Relaxed crystal structures

LiCa3OsO6 (R-3c), relaxed in r2SCAN:
{"group": "R-3c", "cell": {"a": 9.254, "c": 10.748}, "sites": [["Li", "6a", 0, 0, 0.25], ["Ca", "18e", 0.3542, 0, 0.25], ["Os", "6b", 0, 0, 0], ["O", "36f", 0.0288, 0.1847, 0.3937]]}

Ca3AgRuO6 (R-3c), relaxed in r2SCAN:
{"group": "R-3c", "cell": {"a": 9.178, "c": 11.488}, "sites": [["Ag", "6a", 0, 0, 0.25], ["Ca", "18e", 0.3539, 0, 0.25], ["Ru", "6b", 0, 0, 0], ["O", "36f", 0.0321, 0.192, 0.4045]]}

Ca3MgTcO6 (R-3c), relaxed in r2SCAN:
{"group": "R-3c", "cell": {"a": 9.275, "c": 10.809}, "sites": [["Mg", "6a", 0, 0, 0.25], ["Ca", "18e", 0.3597, 0, 0.25], ["Tc", "6b", 0, 0, 0], ["O", "36f", 0.025, 0.1814, 0.3859]]}

LiCa3IrO6 (R-3c), relaxed in r2SCAN:
{"group": "R-3c", "cell": {"a": 9.217, "c": 10.738}, "sites": [["Li", "6a", 0, 0, 0.25], ["Ca", "18e", 0.3569, 0, 0.25], ["Ir", "6b", 0, 0, 0], ["O", "36f", 0.0278, 0.185, 0.393]]}

Ca3CuOsO6 (R-3c), relaxed in r2SCAN:
{"group": "R-3c", "cell": {"a": 9.242, "c": 10.947}, "sites": [["Cu", "6a", 0, 0, 0.25], ["Ca", "18e", 0.3533, 0, 0.25], ["Os", "6b", 0, 0, 0], ["O", "36f", 0.0287, 0.1866, 0.396]]}

Ca3ScMoO6 (R-3c), relaxed in r2SCAN:
{"group": "R-3c", "cell": {"a": 9.336, "c": 11.046}, "sites": [["Sc", "6a", 0, 0, 0.25], ["Ca", "18e", 0.3617, 0, 0.25], ["Mo", "6b", 0, 0, 0], ["O", "36f", 0.0193, 0.1803, 0.3803]]}

Ca3ScTiO6 (R-3c), relaxed in r2SCAN:
{"group": "R-3c", "cell": {"a": 9.384, "c": 10.621}, "sites": [["Sc", "6a", 0, 0, 0.25], ["Ca", "18e", 0.3583, 0, 0.25], ["Ti", "6b", 0, 0, 0], ["O", "36f", 0.0257, 0.1822, 0.387]]}

LiCa3OsO6 (R-3c), relaxed in HSE06:
{"group": "R-3c", "cell": {"a": 9.264, "c": 10.736}, "sites": [["Li", "6a", 0, 0, 0.25], ["Ca", "18e", 0.352, 0, 0.25], ["Os", "6b", 0, 0, 0], ["O", "36f", 0.0293, 0.1839, 0.3943]]}
